Relaxed crystal structures

ZnMo3Se4 (P1), relaxed in r2SCAN:
{"group": "P1", "cell": {"a": 6.879, "b": 6.898, "c": 6.909, "alpha": 96.29, "beta": 94.48, "gamma": 96}, "sites": [["Zn", "1a", 0.137, 0.947, 0.916], ["Zn", "1a", 0.619, 0.0544, 0.9674], ["Mo", "1a", 0.2296, 0.4223, 0.5268], ["Mo", "1a", 0.5323, 0.2529, 0.3922], ["Mo", "1a", 0.4032, 0.5464, 0.226], ["Mo", "1a", 0.7508, 0.5976, 0.4413], ["Mo", "1a", 0.4456, 0.7638, 0.5702], ["Mo", "1a", 0.58, 0.4721, 0.7402], ["Se", "1a", 0.362, 0.1296, 0.6994], ["Se", "1a", 0.7172, 0.3965, 0.1021], ["Se", "1a", 0.1185, 0.7212, 0.3607], ["Se", "1a", 0.6176, 0.882, 0.2724], ["Se", "1a", 0.2672, 0.6256, 0.8638], ["Se", "1a", 0.8603, 0.2957, 0.6038], ["Se", "1a", 0.194, 0.2106, 0.1882], ["Se", "1a", 0.7954, 0.8083, 0.7875]]}

ZnRu2Se4S (Pca21), relaxed in r2SCAN:
{"group": "Pca2_1", "cell": {"a": 6.024, "b": 15.923, "c": 6.012}, "sites": [["Ru", "4a", 0.4997, 0.0937, -0.0074], ["Ru", "4a", -0.0056, 0.279, 0], ["Se", "4a", 0.3798, 0.0486, 0.3726], ["Se", "4a", 0.6194, 0.1378, 0.6119], ["Se", "4a", 0.1221, 0.2366, 0.6162], ["Se", "4a", 0.6203, 0.3219, 0.8725], ["S", "4a", 0.4173, 0.4252, 0.3984], ["Zn", "4a", 0.4359, 0.451, 0.0219]]}

Zn2Ru5Se10S2 (Pca21), relaxed in r2SCAN:
{"group": "Pca2_1", "cell": {"a": 6.012, "b": 37.885, "c": 6.004}, "sites": [["Ru", "4a", 0.5, 0.0393, -0.0002], ["Ru", "4a", 0, 0.118, -0.0002], ["Ru", "4a", 0.5, 0.1966, -0.0001], ["Ru", "4a", 0.0006, 0.2753, 0], ["Ru", "4a", 0.9934, 0.3533, 0.4917], ["Se", "4a", 0.38, 0.0206, 0.3801], ["Se", "4a", 0.62, 0.0581, 0.6196], ["Se", "4a", 0.12, 0.0992, 0.6195], ["Se", "4a", 0.6201, 0.1367, 0.88], ["Se", "4a", 0.38, 0.1778, 0.3801], ["Se", "4a", 0.6199, 0.2154, 0.6197], ["Se", "4a", 0.1203, 0.2564, 0.6201], ["Se", "4a", 0.6192, 0.2939, 0.8808], ["Se", "4a", 0.1225, 0.3354, 0.8758], ["Se", "4a", 0.619, 0.3711, 0.6191], ["S", "4a", 0.4262, 0.416, 0.0926], ["S", "4a", 0.5697, 0.4761, 0.5963], ["Zn", "4a", 0.4284, 0.4242, 0.4703], ["Zn", "4a", 0.5722, 0.4696, 0.9751]]}

Zn2Ru5Se10S2 (Pmn21), relaxed in r2SCAN:
{"group": "Pmn2_1", "cell": {"a": 3.776, "b": 75.73, "c": 4.933}, "sites": [["Ru", "2a", 0.5, 0.0197, 0.5], ["Ru", "2a", 0, 0.0591, 0.0001], ["Ru", "2a", 0.5, 0.0986, 0.5002], ["Ru", "2a", 0, 0.138, 0.0003], ["Ru", "2a", 0.5, 0.1774, 0.5005], ["Ru", "2a", 0, 0.2169, 0.0008], ["Ru", "2a", 0.5, 0.2563, 0.5011], ["Ru", "2a", 0, 0.2957, 0.0013], ["Ru", "2a", 0.5, 0.3352, 0.5017], ["Ru", "2a", 0, 0.3743, -0.0105], ["Se", "2a", 0, 0.0098, 0.2096], ["Se", "2a", 0, 0.0296, 0.7903], ["Se", "2a", 0.5, 0.0492, 0.2904], ["Se", "2a", 0.5, 0.0691, 0.7097], ["Se", "2a", 0, 0.0887, 0.2098], ["Se", "2a", 0, 0.1085, 0.7905], ["Se", "2a", 0.5, 0.1281, 0.2906], ["Se", "2a", 0.5, 0.1479, 0.71], ["Se", "2a", 0, 0.1675, 0.2102], ["Se", "2a", 0, 0.1874, 0.7909], ["Se", "2a", 0.5, 0.207, 0.2911], ["Se", "2a", 0.5, 0.2268, 0.7105], ["Se", "2a", 0, 0.2464, 0.2106], ["Se", "2a", 0, 0.2662, 0.7914], ["Se", "2a", 0.5, 0.2858, 0.2916], ["Se", "2a", 0.5, 0.3057, 0.7113], ["Se", "2a", 0, 0.3252, 0.2117], ["Se", "2a", 0, 0.3451, 0.7925], ["Se", "2a", 0.5, 0.3648, 0.2871], ["Se", "2a", 0.5, 0.3835, 0.7041], ["S", "2a", 0, 0.4057, 0.164], ["S", "2a", 0.5, 0.435, 0.6717], ["S", "2a", 0, 0.4598, 0.1661], ["S", "2a", 0.5, 0.4872, 0.6683], ["Zn", "2a", 0.5, 0.4099, 0.4202], ["Zn", "2a", 0, 0.4326, 0.9339], ["Zn", "2a", 0.5, 0.4611, 0.4285], ["Zn", "2a", 0, 0.4863, 0.9311]]}
